Relaxed structures: Fr4Mg2Se3S

In Fr4Mg2Se3S, every S atom was replaced by O or Te. Each began in the structure of Fr4Mg2Se3S, and the atoms and the lattice relaxed within its symmetry.

Fr4Mg2Se3S (Cm), relaxed in r2SCAN (VASP):
{"group": "Cm", "cell": {"a": 16.296, "b": 6.772, "c": 7.727, "beta": 116.37}, "sites": [["Fr", "2a", 0.1465, 0.5, 0.4917], ["Fr", "2a", 0.1517, 0, 0.8092], ["Fr", "2a", 0.3419, 0.5, 0.1808], ["Fr", "2a", 0.3543, 0, 0.5181], ["Mg", "4b", 0.0028, 0.2545, 0.9993], ["S", "2a", 0.091, 0.5, 0.9142], ["Se", "2a", 0.0982, 0, 0.267], ["Se", "2a", 0.405, 0, 0.0885], ["Se", "2a", 0.4058, 0.5, 0.7319]]}

Fr4Mg2Se3O (Cm), relaxed in PBEsol (VASP):
{"group": "Cm", "cell": {"a": 14.832, "b": 6.384, "c": 7.912, "beta": 113.46}, "sites": [["Fr", "2a", 0.1404, 0.5, 0.478], ["Fr", "2a", 0.1583, 0, 0.7954], ["Fr", "2a", 0.2957, 0.5, 0.1403], ["Fr", "2a", 0.3807, 0, 0.5459], ["Mg", "4b", 0.011, 0.2703, 0.0002], ["O", "2a", 0.073, 0.5, 0.9238], ["Se", "2a", 0.1239, 0, 0.2454], ["Se", "2a", 0.4027, 0.5, 0.7519], ["Se", "2a", 0.4034, 0, 0.1189]]}

Fr4Mg2TeSe3 (Cm), relaxed in PBEsol (VASP):
{"group": "Cm", "cell": {"a": 16.295, "b": 6.9, "c": 7.791, "beta": 115.54}, "sites": [["Fr", "2a", 0.1482, 0, 0.4874], ["Fr", "2a", 0.1529, 0.5, 0.8209], ["Fr", "2a", 0.3429, 0, 0.1833], ["Fr", "2a", 0.3641, 0.5, 0.5197], ["Mg", "4b", 0.4954, 0.257, 0.9907], ["Se", "2a", 0.0938, 0, 0.9043], ["Se", "2a", 0.4011, 0.5, 0.0858], ["Se", "2a", 0.4031, 0, 0.7335], ["Te", "2a", 0.103, 0.5, 0.2837]]}
